Relaxed structures from a DFT study of EtSH adsorbed on GaN(0001), with NH2 on three in four of the top Ga atoms and NH3 on the rest

They can include metastable forms and reference structures, such as a clean host or a free molecule. Learned potentials proposed many of the starting structures, and made any amorphous part.

A slab (C2Ga48H42N60S), relaxed in r2SCAN+rVV10 with the first 57 atoms held:
153
Lattice="11.0056 0 0 -5.5028 9.5311 0 0 0 33" pbc="T T F"
H 1.828 0.011 5
H -0.904 1.588 5
H 1.828 3.165 5
H 7.331 3.188 5
H 4.598 4.766 5
H 7.33 6.342 5
H 1.827 6.365 5
H -0.904 7.942 5
H 1.828 9.52 5
N 7.339 0.003 6.02
N 4.586 1.588 5.954
N 10.085 1.588 6.02
N 1.836 3.18 6.02
N 7.339 3.174 6.02
N -0.917 4.766 5.954
N 4.582 4.766 6.02
N -3.667 6.357 6.02
N 1.836 6.351 6.02
N -0.921 7.942 6.02
N 4.586 7.943 5.954
N -3.667 9.528 6.02
Ga 3.708 0.068 6.603
Ga 0.917 1.588 6.64
Ga 6.341 1.589 6.604
Ga 3.708 3.109 6.603
Ga -1.795 3.245 6.604
Ga 0.839 4.766 6.603
Ga 6.42 4.766 6.64
Ga -1.795 6.286 6.603
Ga 3.708 6.422 6.603
Ga 0.917 7.943 6.64
Ga 6.342 7.943 6.603
Ga 3.708 9.463 6.604
N 3.668 0 8.56
N 9.171 0 8.56
N 0.917 1.589 8.56
N 6.42 1.589 8.56
N -1.834 3.177 8.56
N 3.668 3.177 8.56
N 0.917 4.766 8.56
N 6.42 4.766 8.56
N -1.834 6.354 8.56
N 3.668 6.354 8.56
N -4.586 7.943 8.56
N 0.917 7.943 8.56
Ga 1.834 0 9.198
Ga 7.337 0 9.198
Ga -0.917 1.589 9.198
Ga 4.586 1.589 9.198
Ga 1.834 3.177 9.198
Ga 7.337 3.177 9.198
Ga -0.917 4.766 9.198
Ga 4.586 4.766 9.198
Ga -3.668 6.354 9.198
Ga 1.834 6.354 9.198
Ga -0.917 7.943 9.198
Ga 4.586 7.943 9.198
N 1.835 0.003 11.144
N -0.912 1.586 11.138
N 4.585 1.587 11.146
N 1.829 3.172 11.136
N 7.337 3.183 11.138
N -0.92 4.766 11.146
N 4.592 4.765 11.136
N 1.831 6.36 11.136
N 7.333 6.354 11.144
N -0.916 7.94 11.144
N 4.587 7.944 11.146
N 1.829 9.529 11.137
Ga 9.165 0.005 11.781
Ga 0.917 1.587 11.805
Ga 6.426 1.593 11.781
Ga 3.663 3.183 11.776
Ga 9.171 3.169 11.783
Ga 0.922 4.766 11.777
Ga 6.421 4.766 11.804
Ga 3.666 6.349 11.776
Ga -1.84 6.356 11.792
Ga -4.581 7.947 11.792
Ga 0.916 7.944 11.802
Ga -1.834 9.526 11.791
N 9.156 0.005 13.722
N 0.917 1.585 13.745
N 6.429 1.601 13.723
N 3.66 3.187 13.713
N 9.174 3.161 13.724
N 0.926 4.767 13.714
N 6.421 4.767 13.743
N -1.845 6.35 13.745
N 3.665 6.346 13.713
N 0.916 7.945 13.741
N -4.584 7.954 13.745
N -1.826 9.524 13.745
Ga 4.587 1.604 14.283
Ga -0.909 4.754 14.286
Ga 4.571 7.941 14.284
Ga 1.845 0.012 14.411
Ga 7.323 0.005 14.392
Ga 10.094 1.575 14.4
Ga 1.831 3.179 14.394
Ga 7.345 3.189 14.4
Ga 4.584 4.763 14.392
Ga 1.837 6.355 14.389
Ga 7.319 6.356 14.406
Ga -0.909 7.928 14.404
N 7.208 0.068 16.314
N 1.983 0.163 16.311
N 10.099 1.41 16.314
N 4.643 1.71 16.271
N 1.728 3.198 16.306
N 7.48 3.273 16.313
N -0.855 4.655 16.278
N 4.618 4.668 16.304
N 1.892 6.441 16.302
N 7.116 6.406 16.308
N -0.86 7.722 16.303
N 4.468 7.933 16.277
H 4.687 2.717 16.528
H -0.007 4.111 16.537
H 3.574 7.473 16.539
H 5.485 1.205 16.582
H 1.84 2.221 16.588
H -1.721 4.185 16.589
H 5.41 5.25 16.588
H 0.98 6.829 16.562
H 5.255 7.392 16.645
H 4.499 8.917 16.592
H 8.095 0.408 16.68
H 3.798 1.293 16.668
H -0.067 1.846 16.684
H 9.352 1.976 16.709
H 7.388 2.338 16.702
H 2.547 3.649 16.705
H 6.671 3.762 16.687
H 3.818 5.151 16.703
H 1.872 5.508 16.704
H -0.783 5.603 16.654
H -3.658 7.307 16.707
H -1.763 7.439 16.669
H 1.663 8.641 16.652
H -2.839 9.075 16.733
H 1.121 0.09 16.839
H 7.608 5.691 16.832
H -0.558 8.52 16.853
H 6.208 0.294 18.426
H 0.297 7.201 18.723
H 2.612 8.178 18.94
S -0.075 9.459 19.467
C 0.598 7.769 19.605
C 2.102 7.733 19.797
H 2.449 6.7 19.887
H 0.08 7.34 20.465
H 2.398 8.281 20.691

A slab (C2Ga48H42N60S), relaxed in r2SCAN+rVV10 with the first 57 atoms held:
153
Lattice="11.0056 0 0 -5.5028 9.5311 0 0 0 33" pbc="T T F"
H 1.828 0.011 5
H -0.904 1.588 5
H 1.828 3.165 5
H 7.331 3.188 5
H 4.598 4.766 5
H 7.33 6.342 5
H 1.827 6.365 5
H -0.904 7.942 5
H 1.828 9.52 5
N 7.339 0.003 6.02
N 4.586 1.588 5.954
N 10.085 1.588 6.02
N 1.836 3.18 6.02
N 7.339 3.174 6.02
N -0.917 4.766 5.954
N 4.582 4.766 6.02
N -3.667 6.357 6.02
N 1.836 6.351 6.02
N -0.921 7.942 6.02
N 4.586 7.943 5.954
N -3.667 9.528 6.02
Ga 3.708 0.068 6.603
Ga 0.917 1.588 6.64
Ga 6.341 1.589 6.604
Ga 3.708 3.109 6.603
Ga -1.795 3.245 6.604
Ga 0.839 4.766 6.603
Ga 6.42 4.766 6.64
Ga -1.795 6.286 6.603
Ga 3.708 6.422 6.603
Ga 0.917 7.943 6.64
Ga 6.342 7.943 6.603
Ga 3.708 9.463 6.604
N 3.668 0 8.56
N 9.171 0 8.56
N 0.917 1.589 8.56
N 6.42 1.589 8.56
N -1.834 3.177 8.56
N 3.668 3.177 8.56
N 0.917 4.766 8.56
N 6.42 4.766 8.56
N -1.834 6.354 8.56
N 3.668 6.354 8.56
N -4.586 7.943 8.56
N 0.917 7.943 8.56
Ga 1.834 0 9.198
Ga 7.337 0 9.198
Ga -0.917 1.589 9.198
Ga 4.586 1.589 9.198
Ga 1.834 3.177 9.198
Ga 7.337 3.177 9.198
Ga -0.917 4.766 9.198
Ga 4.586 4.766 9.198
Ga -3.668 6.354 9.198
Ga 1.834 6.354 9.198
Ga -0.917 7.943 9.198
Ga 4.586 7.943 9.198
N 1.836 0.004 11.144
N -0.912 1.585 11.137
N 4.587 1.587 11.147
N 1.831 3.172 11.136
N 7.337 3.183 11.137
N -0.919 4.767 11.146
N 4.593 4.765 11.136
N 1.833 6.362 11.136
N 7.333 6.354 11.144
N -0.915 7.941 11.144
N 4.588 7.945 11.146
N 1.829 9.529 11.138
Ga 9.164 0.004 11.782
Ga 0.917 1.588 11.804
Ga 6.428 1.593 11.784
Ga 3.665 3.182 11.778
Ga 9.171 3.168 11.78
Ga 0.925 4.767 11.774
Ga 6.422 4.766 11.804
Ga 3.668 6.349 11.777
Ga -1.84 6.358 11.79
Ga -4.581 7.948 11.792
Ga 0.916 7.944 11.805
Ga -1.833 9.527 11.792
N 9.156 0.005 13.724
N 0.918 1.587 13.743
N 6.433 1.601 13.727
N 3.663 3.186 13.716
N 9.175 3.161 13.721
N 0.93 4.768 13.711
N 6.423 4.767 13.743
N 3.667 6.346 13.714
N -1.846 6.352 13.743
N 0.914 7.944 13.745
N -4.583 7.957 13.744
N -1.825 9.526 13.746
Ga 4.592 1.603 14.288
Ga -0.907 4.756 14.272
Ga 4.572 7.942 14.287
Ga 1.845 0.015 14.407
Ga 7.323 0.003 14.401
Ga 10.094 1.576 14.398
Ga 1.832 3.18 14.392
Ga 7.348 3.19 14.401
Ga 4.587 4.763 14.395
Ga 1.84 6.355 14.389
Ga 7.319 6.357 14.407
Ga -0.913 7.927 14.408
N 7.184 0.075 16.316
N 1.991 0.169 16.309
N 10.105 1.417 16.313
N 4.643 1.701 16.279
N 1.728 3.201 16.307
N 7.489 3.276 16.319
N -0.86 4.653 16.26
N 4.618 4.669 16.307
N 1.895 6.432 16.303
N 7.112 6.41 16.303
N -0.843 7.742 16.309
N 4.466 7.939 16.278
H 4.688 2.706 16.539
H -0.007 4.117 16.52
H 3.574 7.478 16.541
H 5.482 1.187 16.594
H 1.841 2.224 16.589
H -1.726 4.17 16.555
H 5.409 5.253 16.59
H -0.808 5.598 16.644
H 0.988 6.833 16.56
H 5.253 7.4 16.649
H 4.493 8.923 16.592
H 8.047 0.448 16.704
H 3.784 1.287 16.651
H -0.066 1.867 16.678
H 9.349 1.974 16.704
H 7.362 2.345 16.707
H 2.549 3.652 16.701
H 6.693 3.792 16.685
H 3.817 5.157 16.699
H 1.858 5.496 16.699
H -3.665 7.314 16.7
H -1.717 7.47 16.745
H 1.653 8.659 16.683
H -2.851 9.042 16.704
H 1.125 0.091 16.83
H 7.624 5.719 16.84
H -0.474 8.537 16.819
H 0.034 6.508 18.518
H -2.103 4.722 18.823
H 0.365 4.051 18.993
C -0.232 6.073 19.483
S -2.043 5.847 19.557
H 1.629 5.024 19.742
C 0.557 4.807 19.757
H -0.033 6.831 20.243
H 0.3 4.384 20.728

A slab (C2Ga48H42N60S), relaxed in r2SCAN+rVV10 with the first 57 atoms held:
153
Lattice="11.0056 0 0 -5.5028 9.5311 0 0 0 33" pbc="T T F"
H 1.828 0.011 5
H -0.904 1.588 5
H 1.828 3.165 5
H 7.331 3.188 5
H 4.598 4.766 5
H 7.33 6.342 5
H 1.827 6.365 5
H -0.904 7.942 5
H 1.828 9.52 5
N 7.339 0.003 6.02
N 4.586 1.588 5.954
N 10.085 1.588 6.02
N 1.836 3.18 6.02
N 7.339 3.174 6.02
N -0.917 4.766 5.954
N 4.582 4.766 6.02
N -3.667 6.357 6.02
N 1.836 6.351 6.02
N -0.921 7.942 6.02
N 4.586 7.943 5.954
N -3.667 9.528 6.02
Ga 3.708 0.068 6.603
Ga 0.917 1.588 6.64
Ga 6.341 1.589 6.604
Ga 3.708 3.109 6.603
Ga -1.795 3.245 6.604
Ga 0.839 4.766 6.603
Ga 6.42 4.766 6.64
Ga -1.795 6.286 6.603
Ga 3.708 6.422 6.603
Ga 0.917 7.943 6.64
Ga 6.342 7.943 6.603
Ga 3.708 9.463 6.604
N 3.668 0 8.56
N 9.171 0 8.56
N 0.917 1.589 8.56
N 6.42 1.589 8.56
N -1.834 3.177 8.56
N 3.668 3.177 8.56
N 0.917 4.766 8.56
N 6.42 4.766 8.56
N -1.834 6.354 8.56
N 3.668 6.354 8.56
N -4.586 7.943 8.56
N 0.917 7.943 8.56
Ga 1.834 0 9.198
Ga 7.337 0 9.198
Ga -0.917 1.589 9.198
Ga 4.586 1.589 9.198
Ga 1.834 3.177 9.198
Ga 7.337 3.177 9.198
Ga -0.917 4.766 9.198
Ga 4.586 4.766 9.198
Ga -3.668 6.354 9.198
Ga 1.834 6.354 9.198
Ga -0.917 7.943 9.198
Ga 4.586 7.943 9.198
N 1.835 0.003 11.145
N -0.912 1.586 11.138
N 4.586 1.586 11.146
N 1.83 3.171 11.136
N 7.337 3.182 11.137
N -0.919 4.766 11.146
N 4.591 4.765 11.136
N 1.831 6.36 11.136
N 7.334 6.354 11.144
N -0.915 7.941 11.144
N 4.588 7.945 11.146
N 1.829 9.528 11.138
Ga 9.164 0.004 11.783
Ga 0.917 1.587 11.805
Ga 6.427 1.593 11.782
Ga 3.664 3.181 11.775
Ga 9.171 3.169 11.781
Ga 0.923 4.766 11.776
Ga 6.422 4.766 11.801
Ga -1.839 6.356 11.79
Ga 3.666 6.35 11.776
Ga -4.581 7.946 11.793
Ga 0.916 7.944 11.803
Ga -1.834 9.526 11.793
N 9.156 0.005 13.724
N 0.917 1.586 13.745
N 6.431 1.6 13.723
N 3.661 3.184 13.713
N 9.174 3.162 13.722
N 0.928 4.766 13.714
N 6.423 4.767 13.738
N -1.843 6.349 13.743
N 3.665 6.348 13.714
N 0.915 7.945 13.743
N -4.583 7.953 13.748
N -1.827 9.524 13.748
Ga 4.591 1.602 14.285
Ga -0.908 4.753 14.285
Ga 4.574 7.941 14.29
Ga 1.843 0.014 14.412
Ga 7.323 0.003 14.399
Ga 10.092 1.577 14.399
Ga 1.832 3.179 14.395
Ga 7.345 3.189 14.398
Ga 4.585 4.762 14.383
Ga 1.837 6.356 14.389
Ga 7.323 6.354 14.402
Ga -0.91 7.927 14.406
N 7.167 0.076 16.313
N 1.979 0.162 16.314
N 10.091 1.422 16.312
N 4.639 1.699 16.278
N 1.741 3.206 16.308
N 7.477 3.278 16.312
N -0.85 4.659 16.277
N 4.623 4.69 16.297
N 1.893 6.423 16.304
N 7.137 6.374 16.305
N -0.857 7.724 16.308
N 4.441 7.969 16.278
H 4.69 2.701 16.54
H -0.001 4.119 16.538
H 5.423 5.283 16.541
H 3.543 7.51 16.526
H 5.478 1.181 16.59
H 1.838 2.23 16.598
H -1.714 4.184 16.59
H 0.992 6.821 16.583
H 4.452 8.96 16.579
H 8.022 0.452 16.713
H 3.779 1.289 16.65
H -0.075 1.85 16.69
H 9.343 1.99 16.701
H 7.359 2.349 16.707
H 2.57 3.648 16.697
H 6.678 3.791 16.676
H 3.827 5.197 16.675
H 1.858 5.48 16.684
H -0.782 5.608 16.651
H -3.705 7.282 16.723
H -1.759 7.474 16.694
H 5.202 7.453 16.72
H 1.629 8.661 16.683
H -2.862 9.038 16.713
H 1.113 0.083 16.837
H 7.68 5.687 16.814
H -0.5 8.517 16.831
H 5.819 5.865 18.616
H 3.202 6.502 18.612
H 3.938 4.106 18.951
C 3.643 6.158 19.55
S 5.395 6.664 19.611
H 2.368 4.426 19.699
C 3.434 4.667 19.741
H 3.174 6.729 20.354
H 3.83 4.334 20.701

A slab (C2Ga48H42N60S), relaxed in r2SCAN+rVV10 with the first 57 atoms held:
153
Lattice="11.0056 0 0 -5.5028 9.5311 0 0 0 33" pbc="T T F"
H 1.828 0.011 5
H -0.904 1.588 5
H 1.828 3.165 5
H 7.331 3.188 5
H 4.598 4.766 5
H 7.33 6.342 5
H 1.827 6.365 5
H -0.904 7.942 5
H 1.828 9.52 5
N 7.339 0.003 6.02
N 4.586 1.588 5.954
N 10.085 1.588 6.02
N 1.836 3.18 6.02
N 7.339 3.174 6.02
N -0.917 4.766 5.954
N 4.582 4.766 6.02
N -3.667 6.357 6.02
N 1.836 6.351 6.02
N -0.921 7.942 6.02
N 4.586 7.943 5.954
N -3.667 9.528 6.02
Ga 3.708 0.068 6.603
Ga 0.917 1.588 6.64
Ga 6.341 1.589 6.604
Ga 3.708 3.109 6.603
Ga -1.795 3.245 6.604
Ga 0.839 4.766 6.603
Ga 6.42 4.766 6.64
Ga -1.795 6.286 6.603
Ga 3.708 6.422 6.603
Ga 0.917 7.943 6.64
Ga 6.342 7.943 6.603
Ga 3.708 9.463 6.604
N 3.668 0 8.56
N 9.171 0 8.56
N 0.917 1.589 8.56
N 6.42 1.589 8.56
N -1.834 3.177 8.56
N 3.668 3.177 8.56
N 0.917 4.766 8.56
N 6.42 4.766 8.56
N -1.834 6.354 8.56
N 3.668 6.354 8.56
N -4.586 7.943 8.56
N 0.917 7.943 8.56
Ga 1.834 0 9.198
Ga 7.337 0 9.198
Ga -0.917 1.589 9.198
Ga 4.586 1.589 9.198
Ga 1.834 3.177 9.198
Ga 7.337 3.177 9.198
Ga -0.917 4.766 9.198
Ga 4.586 4.766 9.198
Ga -3.668 6.354 9.198
Ga 1.834 6.354 9.198
Ga -0.917 7.943 9.198
Ga 4.586 7.943 9.198
N 1.836 0.003 11.144
N -0.912 1.586 11.137
N 4.587 1.586 11.146
N 1.83 3.172 11.136
N 7.337 3.183 11.137
N -0.919 4.767 11.147
N 4.593 4.765 11.136
N 1.831 6.36 11.136
N 7.334 6.354 11.144
N -0.915 7.94 11.144
N 4.587 7.944 11.146
N 1.83 9.528 11.137
Ga 9.165 0.004 11.782
Ga 0.916 1.587 11.802
Ga 6.428 1.592 11.782
Ga 3.666 3.182 11.776
Ga 9.171 3.169 11.782
Ga 0.923 4.767 11.777
Ga 6.422 4.766 11.803
Ga 3.666 6.349 11.776
Ga -1.84 6.357 11.792
Ga -4.582 7.946 11.792
Ga 0.916 7.944 11.804
Ga -1.833 9.526 11.792
N 9.157 0.005 13.723
N 0.917 1.585 13.742
N 6.433 1.599 13.723
N 3.664 3.185 13.713
N 9.175 3.162 13.723
N 0.926 4.766 13.715
N 6.423 4.767 13.743
N 3.664 6.346 13.713
N -1.846 6.353 13.745
N 0.915 7.944 13.743
N -4.584 7.954 13.746
N -1.825 9.525 13.745
Ga 4.593 1.602 14.285
Ga -0.911 4.756 14.284
Ga 4.571 7.941 14.286
Ga 1.844 0.014 14.405
Ga 7.324 0.002 14.399
Ga 10.093 1.576 14.399
Ga 1.831 3.178 14.384
Ga 7.346 3.188 14.399
Ga 4.586 4.764 14.39
Ga 1.836 6.356 14.394
Ga 7.32 6.356 14.407
Ga -0.91 7.928 14.408
N 7.187 0.073 16.312
N 1.995 0.162 16.307
N 10.112 1.413 16.313
N 4.66 1.692 16.278
N 1.774 3.186 16.305
N 7.482 3.276 16.312
N -0.861 4.657 16.271
N 4.611 4.671 16.303
N 1.907 6.412 16.305
N 7.119 6.403 16.31
N -0.843 7.734 16.306
N 4.466 7.934 16.278
H 4.705 2.695 16.541
H -0.024 4.109 16.532
H 3.575 7.469 16.539
H 5.505 1.179 16.583
H 1.882 2.202 16.571
H -1.728 4.187 16.584
H 5.409 5.243 16.589
H 1.016 6.818 16.602
H 5.255 7.397 16.646
H 4.491 8.918 16.593
H 8.05 0.442 16.704
H 3.808 1.275 16.66
H -0.046 1.837 16.68
H 9.371 1.978 16.718
H 7.384 2.345 16.707
H 2.628 3.617 16.652
H 6.678 3.774 16.686
H 3.816 5.178 16.684
H 1.859 5.469 16.683
H -0.775 5.593 16.672
H -3.645 7.303 16.706
H -1.723 7.46 16.725
H 1.644 8.659 16.684
H -2.828 9.047 16.691
H 1.137 0.068 16.838
H 7.617 5.688 16.828
H -0.47 8.513 16.836
H 1.064 3.8 18.416
H 2.811 5.754 18.814
H 3.597 3.346 18.881
S 0.886 4.512 19.551
C 2.608 5.101 19.666
C 3.627 3.981 19.769
H 4.638 4.389 19.848
H 3.431 3.354 20.64
H 2.622 5.726 20.561
